Relaxed structures from a DFT study of these cases:
- pentakis(dimethylamido)tantalum adsorbed on a full inhibitor layer of acetic acid (bound by AcOH → C2H3O2* + ½ H2; 6.7 per nm²) on bare Cu(111)
- the reaction Ta(NMe2)5 → C10H29N5Ta* + H* (by C-H scission; Ta(NMe2)5 = pentakis(dimethylamido)tantalum) at a full inhibitor layer of acetic acid (bound by AcOH → C2H3O2* + ½ H2; 6.7 per nm²) on bare Cu(111)
- the reaction Ta(NMe2)5 → Ta(NMe2)4* + NMe2* (Ta(NMe2)5 = pentakis(dimethylamido)tantalum) at a full inhibitor layer of acetic acid (bound by AcOH → C2H3O2* + ½ H2; 6.7 per nm²) on bare Cu(111)
- pentakis(dimethylamido)tantalum adsorbed on a full inhibitor layer of acetic acid (bound by AcOH → C2H3O2* + ½ H2; 6.7 per nm²), less one molecule per cell, on bare Cu(111)
- the reaction Ta(NMe2)5 → C10H29N5Ta* + H* (by C-H scission; Ta(NMe2)5 = pentakis(dimethylamido)tantalum) at a full inhibitor layer of acetic acid (bound by AcOH → C2H3O2* + ½ H2; 6.7 per nm²), less one molecule per cell, on bare Cu(111)
- the reaction [C2H3O2]* + Ta(NMe2)5 → NMe2* + [C2H3O2]Ta(NMe2)4* (Ta(NMe2)5 = pentakis(dimethylamido)tantalum) at a full inhibitor layer of acetic acid (bound by AcOH → C2H3O2* + ½ H2; 6.7 per nm²), less one molecule per cell, on bare Cu(111)
- the reaction Ta(NMe2)5 → Ta(NMe2)4* + NMe2* (Ta(NMe2)5 = pentakis(dimethylamido)tantalum) at a full inhibitor layer of acetic acid (bound by AcOH → C2H3O2* + ½ H2; 6.7 per nm²), less one molecule per cell, on bare Cu(111)

They can include metastable forms and reference structures, such as a clean host or a free molecule. Learned potentials proposed many of the starting structures, and made any amorphous part.

A slab (C30Cu108H60N5O20Ta, net moment 0.8 μB), relaxed in r2SCAN+rVV10 with the first 54 atoms held:
224
Lattice="13.0813 0 0 -6.5407 11.3288 0 0 0 32.5" pbc="T T F"
Cu 2.907 0 6
Cu 7.267 0 6
Cu 11.628 0 6
Cu 0.727 1.259 6
Cu 5.087 1.259 6
Cu 9.448 1.259 6
Cu -1.454 2.518 6
Cu 2.907 2.518 6
Cu 7.267 2.518 6
Cu 0.727 3.776 6
Cu 5.087 3.776 6
Cu 9.448 3.776 6
Cu -1.454 5.035 6
Cu 2.907 5.035 6
Cu 7.267 5.035 6
Cu -3.634 6.294 6
Cu 0.727 6.294 6
Cu 5.087 6.294 6
Cu -1.454 7.553 6
Cu 2.907 7.553 6
Cu 7.267 7.553 6
Cu -3.634 8.811 6
Cu 0.727 8.811 6
Cu 5.087 8.811 6
Cu -5.814 10.07 6
Cu -1.453 10.07 6
Cu 2.907 10.07 6
Cu 1.454 0 8.056
Cu 5.814 0 8.056
Cu 10.174 0 8.056
Cu -0.727 1.259 8.056
Cu 3.634 1.259 8.056
Cu 7.994 1.259 8.056
Cu 1.454 2.518 8.056
Cu 5.814 2.518 8.056
Cu 10.174 2.518 8.056
Cu -0.727 3.776 8.056
Cu 3.634 3.776 8.056
Cu 7.994 3.776 8.056
Cu -2.907 5.035 8.056
Cu 1.454 5.035 8.056
Cu 5.814 5.035 8.056
Cu -0.727 6.294 8.056
Cu 3.634 6.294 8.056
Cu 7.994 6.294 8.056
Cu -2.907 7.553 8.056
Cu 1.454 7.553 8.056
Cu 5.814 7.553 8.056
Cu -5.087 8.811 8.056
Cu -0.727 8.811 8.056
Cu 3.634 8.811 8.056
Cu -2.907 10.07 8.056
Cu 1.454 10.07 8.056
Cu 5.814 10.07 8.056
Cu 0.004 0 10.098
Cu 2.191 1.229 10.088
Cu 6.489 1.249 10.07
Cu -0.012 2.521 10.106
Cu 8.73 2.479 10.09
Cu 2.164 3.74 10.108
Cu 6.543 3.769 10.122
Cu 10.89 3.758 10.137
Cu -0.044 5.031 10.113
Cu 4.357 5.008 10.124
Cu 8.717 5.002 10.096
Cu 2.164 6.241 10.126
Cu -2.212 6.284 10.107
Cu 6.54 6.297 10.12
Cu 0.015 7.538 10.075
Cu 4.345 7.52 10.121
Cu 8.7 7.528 10.107
Cu -2.186 8.804 10.103
Cu 2.196 8.773 10.072
Cu 6.513 8.803 10.112
Cu -4.373 10.038 10.127
Cu -0.009 10.063 10.077
Cu 4.347 10.067 10.102
Cu -2.196 11.32 10.147
Cu 2.188 11.31 10.099
Cu 10.88 1.24 10.154
Cu 4.362 2.511 10.188
Cu 0.747 8.83 12.044
Cu 7.24 0.018 12.063
Cu 0.742 1.293 12.076
Cu 7.269 2.458 12.091
Cu 11.625 2.494 12.144
Cu 9.407 3.67 12.116
Cu 0.66 3.837 12.125
Cu 2.936 4.928 12.141
Cu 7.282 5.028 12.121
Cu 5.099 6.279 12.125
Cu 9.398 6.261 12.132
Cu 2.866 7.429 12.139
Cu -1.413 7.545 12.06
Cu -3.584 8.736 12.129
Cu 5.004 8.791 12.114
Cu 2.896 10.019 12.103
Cu -1.419 10.054 12.13
Cu 7.239 10.077 12.143
Cu 5.124 11.315 12.138
Cu 2.905 2.461 12.151
Cu 5.161 3.736 12.222
Cu -1.572 5.026 12.185
Cu 0.685 6.285 12.151
Cu 7.232 7.62 12.161
Cu -3.653 11.228 12.158
Cu 9.46 1.147 12.338
Cu 5.061 1.236 12.253
H 7.834 1.205 13.05
O 1.711 1.865 13.829
O 1.715 9.515 13.773
O 8.209 5.612 13.92
O -0.544 7.23 13.875
O 0.662 4.558 14.001
O 4.656 9.124 14.033
O 6.057 10.865 14.013
O -1.346 2.423 14.078
O 9.082 3.566 14.087
O 2.89 4.588 14.103
O -1.939 5.505 14.143
O 5.205 6.236 14.051
O 2.433 7.423 14.114
O -3.476 8.295 14.076
O 7.368 8.283 14.067
O -1.159 10.136 14.063
O 5.611 4.026 14.154
O -4.059 11.127 14.169
O 10.054 0.946 14.3
O 5.059 1.024 14.251
C 2.063 8.54 14.528
C 2.04 0.89 14.585
C 1.754 4.583 14.634
C 8.665 4.63 14.591
C -1.267 6.461 14.59
C 5.383 9.968 14.609
C 5.37 5.155 14.67
C -4.596 8.304 14.651
C -1.365 11.19 14.722
C 10.927 1.733 14.755
C 1.966 8.788 16
C 1.925 1.153 16.056
C 1.686 4.656 16.137
C 8.643 4.734 16.087
C -1.28 6.762 16.062
C 5.404 9.911 16.112
C 5.268 5.256 16.17
H -1.509 7.821 16.188
C -4.609 8.402 16.154
H 2.215 9.828 16.214
C -1.529 10.987 16.209
H 1.03 1.738 16.257
H 2.794 1.755 16.332
C 11.071 1.871 16.252
H 0.927 8.62 16.294
H 7.73 4.247 16.429
H 1.803 5.705 16.42
H 4.303 5.702 16.41
H 8.624 5.769 16.412
H 5.403 8.867 16.425
H -4.689 9.461 16.407
H -2.475 10.46 16.35
H 11.278 2.914 16.493
H 9.494 4.206 16.51
H 0.726 4.29 16.499
H 6.043 5.93 16.54
H -0.284 6.582 16.467
H 2.617 8.109 16.549
H 4.49 10.38 16.479
H 6.261 10.44 16.522
H 1.938 0.235 16.641
H 11.932 1.284 16.573
H 2.508 4.098 16.581
H 5.359 4.279 16.639
H -2.002 6.141 16.588
H 7.606 7.89 16.57
H -3.685 8.019 16.58
H -0.736 10.339 16.587
H 4.999 0.602 16.75
H 10.186 1.516 16.778
H 7.937 2.073 16.832
H 7.546 0.294 17.247
C 7.626 1.327 17.555
H 5.133 2.54 17.964
H 3.409 2.383 18.325
H 7.01 3.738 18.489
H 1.639 8.72 18.555
H 2.997 10.618 18.718
N 7.291 1.655 18.803
C 4.393 2.609 18.759
H -2.865 10.791 18.811
H -2.529 9.055 18.917
H 8.592 3.272 19.137
H 4.35 3.654 19.105
C 7.52 3.051 19.17
H 0 8.715 19.22
C 1.036 8.971 19.434
C -2.697 9.969 19.508
C 2.572 10.748 19.724
N 4.698 1.696 19.84
N 1.166 10.376 19.771
H 9.257 0.46 20.018
H -3.618 9.811 20.09
Ta 6.275 0.439 20.184
H 2.651 1.29 20.23
H 7.155 3.241 20.179
H 1.39 8.328 20.255
H 3.159 10.116 20.406
N -1.578 10.258 20.376
C 3.559 1.637 20.745
H -1.345 8.235 20.978
H 3.335 2.634 21.153
C -1.431 9.246 21.402
H 3.754 0.964 21.581
N 6.844 0.991 21.998
H -0.541 9.429 22.007
H 5.674 2.738 22.069
H -2.304 9.244 22.071
H 1.584 10.685 22.318
C 6.373 2.18 22.689
C 7.766 0.243 22.838
H 7.215 2.839 22.943
H 8.631 0.861 23.112
H 5.869 1.915 23.628
H 0.737 11.258 23.771

A slab (C30Cu108H60N5O20Ta), relaxed in r2SCAN+rVV10 with the first 54 atoms held:
224
Lattice="13.0813 0 0 -6.5407 11.3288 0 0 0 32.5" pbc="T T F"
Cu 2.907 0 6
Cu 7.267 0 6
Cu 11.628 0 6
Cu 0.727 1.259 6
Cu 5.087 1.259 6
Cu 9.448 1.259 6
Cu -1.454 2.518 6
Cu 2.907 2.518 6
Cu 7.267 2.518 6
Cu 0.727 3.776 6
Cu 5.087 3.776 6
Cu 9.448 3.776 6
Cu -1.454 5.035 6
Cu 2.907 5.035 6
Cu 7.267 5.035 6
Cu -3.634 6.294 6
Cu 0.727 6.294 6
Cu 5.087 6.294 6
Cu -1.454 7.553 6
Cu 2.907 7.553 6
Cu 7.267 7.553 6
Cu -3.634 8.811 6
Cu 0.727 8.811 6
Cu 5.087 8.811 6
Cu -5.814 10.07 6
Cu -1.453 10.07 6
Cu 2.907 10.07 6
Cu 1.454 0 8.056
Cu 5.814 0 8.056
Cu 10.174 0 8.056
Cu -0.727 1.259 8.056
Cu 3.634 1.259 8.056
Cu 7.994 1.259 8.056
Cu 1.454 2.518 8.056
Cu 5.814 2.518 8.056
Cu 10.174 2.518 8.056
Cu -0.727 3.776 8.056
Cu 3.634 3.776 8.056
Cu 7.994 3.776 8.056
Cu -2.907 5.035 8.056
Cu 1.454 5.035 8.056
Cu 5.814 5.035 8.056
Cu -0.727 6.294 8.056
Cu 3.634 6.294 8.056
Cu 7.994 6.294 8.056
Cu -2.907 7.553 8.056
Cu 1.454 7.553 8.056
Cu 5.814 7.553 8.056
Cu -5.087 8.811 8.056
Cu -0.727 8.811 8.056
Cu 3.634 8.811 8.056
Cu -2.907 10.07 8.056
Cu 1.454 10.07 8.056
Cu 5.814 10.07 8.056
Cu 2.157 1.219 10.096
Cu 6.516 1.234 10.056
Cu 10.884 1.258 10.146
Cu -0.016 2.495 10.112
Cu 4.369 2.494 10.123
Cu 8.733 2.497 10.069
Cu 2.161 3.762 10.079
Cu 6.517 3.772 10.066
Cu 10.892 3.785 10.115
Cu -0.038 5.016 10.072
Cu 4.348 5.019 10.128
Cu 8.715 5.031 10.073
Cu -2.189 6.265 10.066
Cu 2.184 6.272 10.122
Cu 6.521 6.301 10.117
Cu -0.006 7.504 10.082
Cu 8.718 7.54 10.122
Cu -2.192 8.795 10.132
Cu 2.205 8.802 10.091
Cu -0.018 10.042 10.056
Cu -2.201 11.303 10.143
Cu 2.203 11.314 10.116
Cu 4.349 7.543 10.155
Cu 6.54 8.795 10.159
Cu -4.382 10.049 10.168
Cu 4.361 10.073 10.17
Cu 6.525 11.312 10.18
Cu 2.921 2.501 12.044
Cu 7.233 2.472 11.996
Cu 0.696 8.75 12.022
Cu 0.704 11.287 12.011
Cu -1.49 2.593 12.104
Cu 0.673 3.786 12.054
Cu 9.41 3.756 12.069
Cu 2.922 4.961 12.145
Cu 7.261 4.996 12.069
Cu 0.697 6.238 12.102
Cu 9.477 6.218 12.084
Cu -1.425 7.476 12.087
Cu 11.567 0.067 12.222
Cu 5.104 1.228 12.184
Cu 0.742 1.302 12.188
Cu 9.355 1.265 12.216
Cu 5.121 3.731 12.173
Cu 5.084 6.273 12.164
Cu 2.849 7.511 12.178
Cu 7.309 7.486 12.182
Cu -3.614 8.791 12.172
Cu 5.067 8.804 12.163
Cu -1.42 10.007 12.167
Cu 2.832 10.053 12.2
Cu 7.24 10.07 12.237
Cu -3.627 11.325 12.174
O -2.116 6.191 13.477
O 0.479 4.95 13.763
O 8.552 3.877 13.856
O -1.538 2.748 14.034
O 2.926 0.246 14.125
O 5.701 1.045 14.083
O 1.175 1.653 14.133
O 5.409 3.894 14.127
O 2.655 4.595 14.116
O 5.071 6.116 14.104
O 7.729 7.21 14.114
O 2.391 7.643 14.116
O -3.576 8.587 14.133
O 5.076 8.932 14.096
O -0.942 10.13 14.094
O 11.433 0.51 14.153
O 8.758 1.663 14.162
O 2.4 9.893 14.152
O 7.022 10.04 14.226
C 1.485 4.731 14.528
C 8.508 2.826 14.571
H -0.008 7.217 14.641
C -0.729 11.249 14.638
C 2.09 0.987 14.695
C 11.471 1.66 14.665
C 5.199 5.009 14.681
C -1.874 6.175 14.727
C -4.473 7.906 14.692
C 2.387 8.763 14.703
C 5.979 9.537 14.722
H -1.373 8.174 15.174
C -0.907 7.187 15.257
O -2.474 5.374 15.492
H 7.405 0.051 15.989
H 6.991 2.999 16.001
C 8.084 3.018 16
C 1.232 4.662 16.005
C -0.219 11.242 16.056
C 2.224 1.089 16.196
C 11.419 1.734 16.171
H 0.224 4.295 16.211
C 5.119 5.036 16.188
C -4.485 7.909 16.201
C 2.327 8.711 16.213
C 5.761 9.657 16.209
H -0.646 6.964 16.293
H 3.223 1.463 16.432
H 8.426 3.992 16.353
H 1.321 5.677 16.404
H 4.877 10.275 16.361
H 10.604 1.107 16.535
H 11.283 2.765 16.51
H 1.987 4.042 16.484
H 4.38 5.775 16.495
H 1.339 8.357 16.515
H -0.427 10.291 16.545
H 2.135 0.081 16.609
H 5.905 0.748 16.619
H -0.726 1.339 16.572
H 1.469 1.742 16.628
H 8.457 2.218 16.635
H 4.867 4.052 16.583
H 6.097 5.335 16.574
H -3.75 7.183 16.561
H 7.616 7.621 16.573
H 3.067 7.993 16.569
H 5.561 8.669 16.624
H -4.211 8.9 16.566
H 2.505 9.692 16.648
H 6.621 10.114 16.694
Cu -2.096 5.072 17.259
H -1.967 8.466 17.446
H -2.513 10.818 17.857
H 7.978 5.731 18.006
H 5.884 7.1 18.149
C -1.927 8.314 18.527
H -2.171 7.265 18.741
H -5.729 10.329 18.727
H -0.895 8.491 18.861
C -2.49 10.623 18.934
N -1.778 4.831 19.047
H 0.266 4.175 19.123
H 0.016 5.927 19.059
C 8.1 5.933 19.075
C 6.12 7.318 19.196
N -2.827 9.234 19.209
H 9.733 3.463 19.33
H 9.173 5.867 19.298
H -1.476 10.844 19.289
H 11.334 2.708 19.379
N 7.553 7.24 19.426
H 5.735 8.31 19.434
H -3.185 11.303 19.429
C -0.402 4.996 19.456
H 0.887 0.523 19.623
C 10.769 3.628 19.641
H 7.58 5.145 19.635
C -6.01 10.816 19.672
H 5.976 10.825 19.716
H 5.59 6.58 19.813
Ta -4.365 8.594 20.228
H -0.312 5.032 20.56
H 10.782 3.689 20.748
N -5.433 10.105 20.811
H -1.551 8.076 21.397
H -1.927 6.369 21.685
N -3.581 7.675 21.764
C -2.168 7.397 21.983
H 1.175 0.397 22.15
C -5.745 10.699 22.094
H 6.252 10.734 22.252
H 8.861 5.76 22.388
H 7.594 7.002 22.367
C 8.649 6.819 22.581
H -5.29 10.116 22.894
H -1.916 7.522 23.043
H 8.818 7.015 23.647

A slab (C30Cu108H60N5O20Ta), relaxed in r2SCAN+rVV10 with the first 54 atoms held:
224
Lattice="13.0813 0 0 -6.5407 11.3288 0 0 0 32.5" pbc="T T F"
Cu 2.907 0 6
Cu 7.267 0 6
Cu 11.628 0 6
Cu 0.727 1.259 6
Cu 5.087 1.259 6
Cu 9.448 1.259 6
Cu -1.454 2.518 6
Cu 2.907 2.518 6
Cu 7.267 2.518 6
Cu 0.727 3.776 6
Cu 5.087 3.776 6
Cu 9.448 3.776 6
Cu -1.454 5.035 6
Cu 2.907 5.035 6
Cu 7.267 5.035 6
Cu -3.634 6.294 6
Cu 0.727 6.294 6
Cu 5.087 6.294 6
Cu -1.454 7.553 6
Cu 2.907 7.553 6
Cu 7.267 7.553 6
Cu -3.634 8.811 6
Cu 0.727 8.811 6
Cu 5.087 8.811 6
Cu -5.814 10.07 6
Cu -1.453 10.07 6
Cu 2.907 10.07 6
Cu 1.454 0 8.056
Cu 5.814 0 8.056
Cu 10.174 0 8.056
Cu -0.727 1.259 8.056
Cu 3.634 1.259 8.056
Cu 7.994 1.259 8.056
Cu 1.454 2.518 8.056
Cu 5.814 2.518 8.056
Cu 10.174 2.518 8.056
Cu -0.727 3.776 8.056
Cu 3.634 3.776 8.056
Cu 7.994 3.776 8.056
Cu -2.907 5.035 8.056
Cu 1.454 5.035 8.056
Cu 5.814 5.035 8.056
Cu -0.727 6.294 8.056
Cu 3.634 6.294 8.056
Cu 7.994 6.294 8.056
Cu -2.907 7.553 8.056
Cu 1.454 7.553 8.056
Cu 5.814 7.553 8.056
Cu -5.087 8.811 8.056
Cu -0.727 8.811 8.056
Cu 3.634 8.811 8.056
Cu -2.907 10.07 8.056
Cu 1.454 10.07 8.056
Cu 5.814 10.07 8.056
Cu 2.158 1.219 10.095
Cu 6.515 1.235 10.055
Cu 10.885 1.259 10.145
Cu -0.016 2.497 10.11
Cu 4.369 2.494 10.122
Cu 8.733 2.497 10.068
Cu 2.16 3.762 10.079
Cu 6.518 3.774 10.066
Cu 10.892 3.786 10.114
Cu -0.038 5.017 10.072
Cu 4.348 5.019 10.127
Cu 8.714 5.032 10.073
Cu -2.19 6.266 10.066
Cu 2.184 6.273 10.121
Cu 6.522 6.303 10.119
Cu -0.007 7.505 10.082
Cu 8.718 7.54 10.124
Cu -2.193 8.795 10.132
Cu 2.204 8.802 10.09
Cu -0.018 10.043 10.055
Cu -2.202 11.303 10.145
Cu 2.203 11.314 10.116
Cu 4.35 7.543 10.156
Cu 6.541 8.795 10.161
Cu -4.382 10.051 10.169
Cu 4.362 10.073 10.17
Cu 6.525 11.312 10.178
Cu 2.92 2.502 12.043
Cu 7.233 2.472 11.994
Cu 0.695 8.75 12.021
Cu 0.703 11.288 12.01
Cu -1.491 2.593 12.102
Cu 0.671 3.789 12.055
Cu 9.411 3.756 12.067
Cu 2.921 4.962 12.143
Cu 7.262 4.997 12.07
Cu 0.696 6.24 12.101
Cu 9.478 6.217 12.085
Cu -1.427 7.475 12.088
Cu 11.566 0.067 12.219
Cu 5.105 1.227 12.185
Cu 0.74 1.303 12.18
Cu 9.354 1.265 12.214
Cu 5.121 3.73 12.171
Cu 5.085 6.273 12.165
Cu 2.849 7.512 12.177
Cu 7.31 7.486 12.19
Cu -3.616 8.792 12.171
Cu 5.068 8.803 12.164
Cu -1.421 10.007 12.166
Cu 2.831 10.053 12.198
Cu 7.24 10.071 12.236
Cu -3.627 11.327 12.18
O -2.119 6.193 13.483
O 0.479 4.955 13.766
O 8.548 3.88 13.851
O -1.542 2.745 14.032
O 2.925 0.266 14.135
O 11.429 0.507 14.149
O 5.715 1.037 14.08
O 1.166 1.665 14.118
O 5.405 3.887 14.125
O 2.655 4.6 14.114
O 5.077 6.11 14.104
O 7.733 7.218 14.127
O 2.396 7.642 14.116
O -3.571 8.595 14.13
O 5.08 8.929 14.098
O -0.946 10.123 14.094
O 8.757 1.667 14.16
O 2.401 9.892 14.15
O 7.022 10.045 14.226
C 1.487 4.74 14.53
C 8.504 2.829 14.568
H -0.023 7.251 14.62
C -0.721 11.241 14.636
C 2.079 1.006 14.692
C 11.465 1.656 14.662
C 5.199 5.002 14.68
C -1.87 6.175 14.731
C -4.465 7.915 14.697
C 2.393 8.762 14.702
C 5.982 9.539 14.723
H -1.391 8.171 15.212
C -0.906 7.19 15.258
O -2.464 5.371 15.499
H 7.412 0.07 15.985
H 6.983 2.981 15.995
C 8.075 3.022 15.995
C 1.24 4.684 16.008
C -0.208 11.232 16.053
C 2.181 1.11 16.196
C 11.407 1.729 16.167
H 0.235 4.313 16.222
C 5.116 5.028 16.187
C -4.459 7.921 16.208
C 2.342 8.711 16.212
C 5.766 9.659 16.21
H 8.399 4.003 16.342
H -0.614 6.948 16.281
H 1.323 5.703 16.397
H 4.871 10.261 16.365
H 10.592 1.099 16.528
H 3.201 1.395 16.465
H 11.266 2.759 16.506
H 2.001 4.075 16.491
H 4.367 5.759 16.491
H 1.359 8.347 16.521
H -0.393 10.272 16.532
H 1.99 0.116 16.608
H 5.896 0.721 16.625
H -0.739 1.339 16.574
H 1.468 1.824 16.6
H 8.464 2.232 16.635
H 4.875 4.042 16.583
H 6.09 5.34 16.573
H -3.726 7.191 16.562
H 7.643 7.641 16.592
H 3.091 8.001 16.564
H 5.586 8.669 16.63
H -4.173 8.911 16.565
H 2.513 9.694 16.646
H 6.619 10.135 16.689
Cu -2.096 5.031 17.26
H -1.875 8.178 17.59
H -2.631 10.488 17.577
H 7.948 5.7 17.954
H 5.86 7.056 18.144
C -1.911 8.174 18.682
H -5.78 10.086 18.733
C -2.643 10.469 18.672
N -1.825 4.726 19.049
C 8.072 5.845 19.032
H -2.128 7.149 19.01
H -1.661 10.812 19.019
H -3.398 11.174 19.024
H -0.04 5.834 19.149
H -0.918 8.453 19.06
H 11.297 2.585 19.206
H 9.695 3.334 19.247
H 0.221 4.084 19.203
C 6.079 7.204 19.206
N -2.907 9.126 19.16
H 9.145 5.773 19.253
H 0.813 0.338 19.52
C -0.468 4.896 19.516
H 7.561 5.022 19.549
N 7.508 7.121 19.458
H 5.679 8.172 19.51
C 10.735 3.476 19.555
C -6.063 10.632 19.648
H 5.923 10.619 19.695
H 5.549 6.42 19.763
Ta -4.411 8.491 20.23
H -0.427 4.92 20.624
H 10.769 3.445 20.662
N -5.465 10.01 20.826
N -3.555 7.59 21.739
H -1.782 8.726 21.668
H -1.541 6.976 21.848
H 7.976 6.195 22.045
H 1.114 0.382 22.06
H 9.613 5.507 22.052
C -2.172 7.825 22.14
C -5.777 10.672 22.073
H 6.222 10.69 22.244
C 9.006 6.371 22.351
H -5.298 10.15 22.9
H -2.105 7.945 23.227
H 9.035 6.452 23.444

A slab (C30Cu108H60N5O20Ta), relaxed in r2SCAN+rVV10 with the first 54 atoms held:
224
Lattice="13.0813 0 0 -6.5407 11.3288 0 0 0 32.5" pbc="T T F"
Cu 2.907 0 6
Cu 7.267 0 6
Cu 11.628 0 6
Cu 0.727 1.259 6
Cu 5.087 1.259 6
Cu 9.448 1.259 6
Cu -1.454 2.518 6
Cu 2.907 2.518 6
Cu 7.267 2.518 6
Cu 0.727 3.776 6
Cu 5.087 3.776 6
Cu 9.448 3.776 6
Cu -1.454 5.035 6
Cu 2.907 5.035 6
Cu 7.267 5.035 6
Cu -3.634 6.294 6
Cu 0.727 6.294 6
Cu 5.087 6.294 6
Cu -1.454 7.553 6
Cu 2.907 7.553 6
Cu 7.267 7.553 6
Cu -3.634 8.811 6
Cu 0.727 8.811 6
Cu 5.087 8.811 6
Cu -5.814 10.07 6
Cu -1.453 10.07 6
Cu 2.907 10.07 6
Cu 1.454 0 8.056
Cu 5.814 0 8.056
Cu 10.174 0 8.056
Cu -0.727 1.259 8.056
Cu 3.634 1.259 8.056
Cu 7.994 1.259 8.056
Cu 1.454 2.518 8.056
Cu 5.814 2.518 8.056
Cu 10.174 2.518 8.056
Cu -0.727 3.776 8.056
Cu 3.634 3.776 8.056
Cu 7.994 3.776 8.056
Cu -2.907 5.035 8.056
Cu 1.454 5.035 8.056
Cu 5.814 5.035 8.056
Cu -0.727 6.294 8.056
Cu 3.634 6.294 8.056
Cu 7.994 6.294 8.056
Cu -2.907 7.553 8.056
Cu 1.454 7.553 8.056
Cu 5.814 7.553 8.056
Cu -5.087 8.811 8.056
Cu -0.727 8.811 8.056
Cu 3.634 8.811 8.056
Cu -2.907 10.07 8.056
Cu 1.454 10.07 8.056
Cu 5.814 10.07 8.056
Cu -0.002 10.046 10.047
Cu 2.154 1.233 10.104
Cu 6.535 1.257 10.077
Cu 10.901 1.263 10.122
Cu 4.363 2.496 10.073
Cu 8.729 2.521 10.085
Cu 2.164 3.78 10.088
Cu 6.555 3.785 10.137
Cu -0.021 5.007 10.145
Cu 4.348 5.038 10.105
Cu -2.201 6.262 10.122
Cu 2.175 6.27 10.141
Cu 6.508 6.251 10.138
Cu -0.018 7.519 10.084
Cu 4.354 7.504 10.087
Cu 8.682 7.532 10.091
Cu -2.184 8.801 10.094
Cu 2.205 8.776 10.082
Cu 6.528 8.802 10.069
Cu -4.378 10.059 10.098
Cu 4.352 10.061 10.11
Cu -2.184 11.319 10.104
Cu 2.192 11.309 10.08
Cu 13.072 0 10.157
Cu -0.001 2.497 10.189
Cu 10.893 3.761 10.189
Cu 8.686 5.032 10.179
Cu 2.933 2.494 12.024
Cu 0.742 8.797 12.022
Cu 5.038 8.779 12.026
Cu 0.713 11.293 12.011
Cu 5.087 1.281 12.141
Cu 9.415 1.252 12.087
Cu 7.253 2.514 12.111
Cu 5.088 3.754 12.057
Cu 2.967 5.01 12.137
Cu 0.728 6.318 12.143
Cu 9.369 6.299 12.148
Cu 2.945 7.51 12.138
Cu 7.213 7.51 12.078
Cu -1.411 7.554 12.114
Cu -3.659 8.821 12.062
Cu -1.405 10.049 12.103
Cu 2.87 10.048 12.14
Cu 7.261 10.036 12.133
Cu -3.597 11.292 12.115
Cu 5.046 11.303 12.143
Cu 11.624 2.488 12.239
Cu 0.755 3.775 12.17
Cu 9.402 3.819 12.191
Cu -1.489 5.038 12.218
Cu 0.796 1.227 12.276
Cu 7.158 5.031 12.37
O -2.928 7.651 13.608
O 5.888 7.863 13.604
O 8.283 1.656 13.808
O 2.289 9.811 14.026
O -0.686 10.272 13.959
O 5.331 1.117 14.093
O 1.089 3.769 14.1
O 3.148 4.647 14.064
O 0.338 6.674 14.052
O 3.003 7.683 14.091
O 7.121 9.653 14.099
O -3.563 10.98 14.055
O 4.857 11.302 14.088
O 11.646 2.198 14.192
O 9.217 3.655 14.167
O -1.372 5.23 14.192
O 1.234 1.041 14.256
O 7.039 5.421 14.39
C 6.329 8.748 14.428
C 5.726 0.033 14.593
C 8.791 2.56 14.577
C 2.199 4.023 14.629
C 2.497 8.706 14.617
C 2.118 0.286 14.731
C 11.609 1.054 14.711
C -0.411 5.864 14.688
H 6.214 2.938 14.856
C -3.248 7.807 14.854
H 4.855 4.005 15.04
O 8.692 7.525 15.248
H -1.221 8.296 15.37
C 5.808 3.72 15.493
C 6.677 4.923 15.469
C -2.23 8.411 15.757
C 5.801 8.693 15.818
H 4.846 9.225 15.816
H -2.462 9.477 15.753
H 3.14 2.663 15.935
C 6.124 0.034 16.041
C 8.833 2.258 16.04
C 2.442 3.499 16.018
C -0.086 5.683 16.148
H 5.624 7.664 16.115
C 2.066 8.632 16.056
H 0.979 8.727 16.077
H 0.634 11.079 16.09
C 2.207 0.094 16.227
C 11.826 0.924 16.196
H 8.655 1.203 16.221
H 0.987 5.791 16.291
H 12.645 0.227 16.351
H 9.794 2.561 16.44
H 9.33 5.134 16.391
H 5.982 1.018 16.478
H 1.514 3.147 16.459
H 5.655 3.35 16.504
H -0.425 4.708 16.486
H 2.351 7.684 16.499
H 6.472 9.202 16.509
H -4.598 10.385 16.451
H 3.237 0.249 16.554
H -1.018 1.888 16.645
H 8.075 2.849 16.555
H 2.917 4.251 16.643
O 6.999 5.447 16.618
H 2.484 9.464 16.626
H -0.977 10.616 16.604
H 10.94 0.497 16.667
H -0.576 6.456 16.74
H 1.55 0.768 16.768
H 4.655 5.864 16.822
H -2.339 8.032 16.772
Cu 8.04 7.239 16.996
H 10.627 4.209 17.134
C 9.92 5.032 17.301
H -2.538 5.932 17.416
H 4.075 7.338 17.621
C 4.303 6.273 17.767
H 3.34 5.793 18.012
H 7.053 1.437 18.302
H 4.851 2.203 18.292
N 9.115 4.801 18.481
N 5.247 6.089 18.843
H 6.039 8.44 18.771
H -3.459 8.771 18.794
H 7.425 9.556 18.755
H 8.383 2.459 18.875
N 6.498 3.393 18.879
H 4.441 3.833 18.874
Ta 7.158 5.326 18.865
N 7.921 7.49 18.886
C 7.335 2.214 19.025
C 5.109 2.988 19.02
H -3.107 7.058 19.132
H 10.509 3.403 19.24
C 7.031 8.62 19.179
C -3.807 7.87 19.319
C 9.997 4.332 19.54
H -2.289 5.064 19.759
H 4.217 7.589 19.932
H 7.222 1.758 20.022
H 4.909 2.558 20.016
C 4.595 6.562 20.057
H 3.721 5.936 20.296
H 6.929 8.782 20.263
H -3.771 8.103 20.393
H 9.451 4.139 20.461
N 7.285 5.262 20.87
H 5.269 6.547 20.909
H 6.541 3.309 21.16
H 7.823 7.271 21.22
C 6.942 4.138 21.727
C 7.74 6.33 21.745
H 8.717 6.089 22.19
H 7.823 3.789 22.286
H 6.197 4.441 22.475
H 7.038 6.467 22.579
